Relaxed surfaces of ScZrSb (I4/mmm)

Miller indices refer to the conventional cell with roughly a = 4.2 Å, c = 15.9 Å. A slab's termination, or an adsorbate's site, needn't be the most stable one. Unless it was free, the lattice is the bulk crystal's, which may come from another functional.

A (001) slab (4 Sb, 4 Sc and 4 Zr atoms), relaxed in r2SCAN:
12
Lattice="4.1693 0 0 0 4.1693 0 0 0 28.496" pbc="T T F"
Sc 0 0 7.723
Sb 2.085 2.085 7.979
Zr 2.085 0 10.262
Zr 0 2.085 10.262
Sb 2.085 2.085 12.521
Sc 0 0 13.037
Sc 2.085 2.085 15.459
Sb 0 0 15.975
Zr 2.085 0 18.234
Zr 0 2.085 18.234
Sb 0 0 20.517
Sc 2.085 2.085 20.773

A (001) slab (4 Sb, 4 Sc and 4 Zr atoms), relaxed in RPBE:
12
Lattice="4.2153 0 0 0 4.2153 0 0 0 28.5885" pbc="T T F"
Sc 0 0 7.751
Sb 2.108 2.108 7.977
Zr 2.108 0 10.275
Zr 0 2.108 10.275
Sb 2.108 2.108 12.545
Sc 0 0 13.071
Sc 2.108 2.108 15.517
Sb 0 0 16.043
Zr 2.108 0 18.313
Zr 0 2.108 18.313
Sb 0 0 20.612
Sc 2.108 2.108 20.838

A (001) slab with H added as an adsorbate (1 H, 16 Sb, 16 Sc and 16 Zr atoms), relaxed in RPBE with the first 24 atoms held:
49
Lattice="8.4306 0 0 0 8.4306 0 0 0 28.5885" pbc="T T F"
Sc 0 0 6.501
Sc 4.215 0 6.501
Sc 0 4.215 6.501
Sc 4.215 4.215 6.501
Sb 2.108 2.108 6.727
Sb 6.323 2.108 6.727
Sb 2.108 6.323 6.727
Sb 6.323 6.323 6.727
Zr 2.108 0 9.025
Zr 6.323 0 9.025
Zr 0 2.108 9.025
Zr 4.215 2.108 9.025
Zr 2.108 4.215 9.025
Zr 6.323 4.215 9.025
Zr 0 6.323 9.025
Zr 4.215 6.323 9.025
Sb 2.108 2.108 11.295
Sb 6.323 2.108 11.295
Sb 2.108 6.323 11.295
Sb 6.323 6.323 11.295
Sc 0 0 11.821
Sc 4.215 0 11.821
Sc 0 4.215 11.821
Sc 4.215 4.215 11.821
Sc 2.108 2.108 14.261
Sc 6.324 2.108 14.271
Sc 2.109 6.323 14.263
Sc 6.323 6.323 14.257
Sb 4.218 0.001 14.8
Sb 8.428 0.001 14.8
Sb 4.218 4.214 14.8
Sb 8.428 4.215 14.8
Zr 6.324 0.208 17.068
Zr 0.199 2.108 17.069
Zr 4.017 2.108 17.07
Zr 6.324 4.008 17.068
Zr 2.107 4.415 17.051
Zr 4.429 6.323 17.053
Zr 8.217 6.323 17.054
Zr 2.107 8.231 17.051
Sb 0.008 4.223 19.358
Sb 4.208 4.223 19.355
Sb 0.008 8.423 19.358
Sb 4.208 8.423 19.356
Sc 2.11 6.323 19.63
Sc 2.108 2.108 19.656
Sc 6.321 6.323 19.662
Sc 6.324 2.108 19.915
H 6.266 2.113 21.779

A (001) slab with H added as an adsorbate (1 H, 16 Sb, 16 Sc and 16 Zr atoms), relaxed in RPBE with the first 24 atoms held:
49
Lattice="8.4306 0 0 0 8.4306 0 0 0 28.5885" pbc="T T F"
Sc 0 0 6.501
Sc 4.215 0 6.501
Sc 0 4.215 6.501
Sc 4.215 4.215 6.501
Sb 2.108 2.108 6.727
Sb 6.323 2.108 6.727
Sb 2.108 6.323 6.727
Sb 6.323 6.323 6.727
Zr 2.108 0 9.025
Zr 6.323 0 9.025
Zr 0 2.108 9.025
Zr 4.215 2.108 9.025
Zr 2.108 4.215 9.025
Zr 6.323 4.215 9.025
Zr 0 6.323 9.025
Zr 4.215 6.323 9.025
Sb 2.108 2.108 11.295
Sb 6.323 2.108 11.295
Sb 2.108 6.323 11.295
Sb 6.323 6.323 11.295
Sc 0 0 11.821
Sc 4.215 0 11.821
Sc 0 4.215 11.821
Sc 4.215 4.215 11.821
Sc 2.116 2.108 14.269
Sc 6.314 2.108 14.269
Sc 2.109 6.323 14.259
Sc 6.322 6.323 14.259
Sb 0 0.006 14.784
Sb 0 4.21 14.784
Sb 4.215 4.217 14.801
Sb 4.215 8.429 14.801
Zr 0 6.323 16.983
Zr 0 2.108 17.095
Zr 4.215 2.108 17.055
Zr 2.102 4.22 17.078
Zr 6.329 4.22 17.078
Zr 4.215 6.323 17.078
Zr 2.102 8.426 17.078
Zr 6.329 8.426 17.078
H 0 2.108 19.102
Sb 4.215 0.062 19.354
Sb 4.215 4.154 19.354
Sb 0 4.431 19.36
Sb 0 8.215 19.36
Sc 1.946 2.108 19.543
Sc 6.485 2.108 19.543
Sc 2.224 6.323 19.622
Sc 6.207 6.323 19.622

A (001) slab with Cl added as an adsorbate (1 Cl, 16 Sb, 16 Sc and 16 Zr atoms), relaxed in RPBE with the first 24 atoms held:
49
Lattice="8.4306 0 0 0 8.4306 0 0 0 28.5885" pbc="T T F"
Sc 0 0 6.501
Sc 4.215 0 6.501
Sc 0 4.215 6.501
Sc 4.215 4.215 6.501
Sb 2.108 2.108 6.727
Sb 6.323 2.108 6.727
Sb 2.108 6.323 6.727
Sb 6.323 6.323 6.727
Zr 2.108 0 9.025
Zr 6.323 0 9.025
Zr 0 2.108 9.025
Zr 4.215 2.108 9.025
Zr 2.108 4.215 9.025
Zr 6.323 4.215 9.025
Zr 0 6.323 9.025
Zr 4.215 6.323 9.025
Sb 2.108 2.108 11.295
Sb 6.323 2.108 11.295
Sb 2.108 6.323 11.295
Sb 6.323 6.323 11.295
Sc 0 0 11.821
Sc 4.215 0 11.821
Sc 0 4.215 11.821
Sc 4.215 4.215 11.821
Sc 2.108 2.108 14.27
Sc 6.323 2.108 14.258
Sc 2.108 6.323 14.258
Sc 6.323 6.323 14.264
Sb 0.004 0.004 14.792
Sb 4.212 0.004 14.792
Sb 0.004 4.212 14.792
Sb 4.212 4.212 14.792
Zr 6.323 0.01 17.045
Zr 6.323 4.206 17.045
Zr 0.01 6.323 17.045
Zr 4.206 6.323 17.045
Zr 2.108 0.008 17.071
Zr 0.008 2.108 17.071
Zr 4.208 2.108 17.071
Zr 2.108 4.208 17.071
Sb 4.225 4.225 19.352
Sb 8.421 4.225 19.352
Sb 4.225 8.421 19.352
Sb 8.421 8.421 19.352
Sc 6.323 2.108 19.643
Sc 2.108 6.323 19.643
Sc 6.323 6.323 19.617
Sc 2.108 2.108 19.926
Cl 2.108 2.108 22.285

A (001) slab with Cl added as an adsorbate (1 Cl, 16 Sb, 16 Sc and 16 Zr atoms), relaxed in RPBE with the first 24 atoms held:
49
Lattice="8.4306 0 0 0 8.4306 0 0 0 28.5885" pbc="T T F"
Sc 0 0 6.501
Sc 4.215 0 6.501
Sc 0 4.215 6.501
Sc 4.215 4.215 6.501
Sb 2.108 2.108 6.727
Sb 6.323 2.108 6.727
Sb 2.108 6.323 6.727
Sb 6.323 6.323 6.727
Zr 2.108 0 9.025
Zr 6.323 0 9.025
Zr 0 2.108 9.025
Zr 4.215 2.108 9.025
Zr 2.108 4.215 9.025
Zr 6.323 4.215 9.025
Zr 0 6.323 9.025
Zr 4.215 6.323 9.025
Sb 2.108 2.108 11.295
Sb 6.323 2.108 11.295
Sb 2.108 6.323 11.295
Sb 6.323 6.323 11.295
Sc 0 0 11.821
Sc 4.215 0 11.821
Sc 0 4.215 11.821
Sc 4.215 4.215 11.821
Sc 2.103 2.108 14.261
Sc 6.327 2.108 14.261
Sc 2.12 6.323 14.27
Sc 6.31 6.323 14.27
Sb 4.215 0 14.798
Sb 0 4.237 14.793
Sb 4.215 4.215 14.798
Sb 0 8.409 14.793
Zr 0 2.108 16.956
Zr 4.215 2.108 17.101
Zr 2.145 4.233 17.061
Zr 6.285 4.233 17.061
Zr 0 6.323 17.106
Zr 4.215 6.323 17.103
Zr 2.145 8.413 17.061
Zr 6.285 8.413 17.061
Sb 0 0.133 19.232
Sb 0 4.082 19.232
Sb 4.215 4.294 19.436
Sb 4.215 8.351 19.436
Sc 2.159 2.108 19.612
Sc 6.271 2.108 19.612
Sc 1.851 6.323 19.886
Sc 6.579 6.323 19.886
Cl 0 6.323 21.861
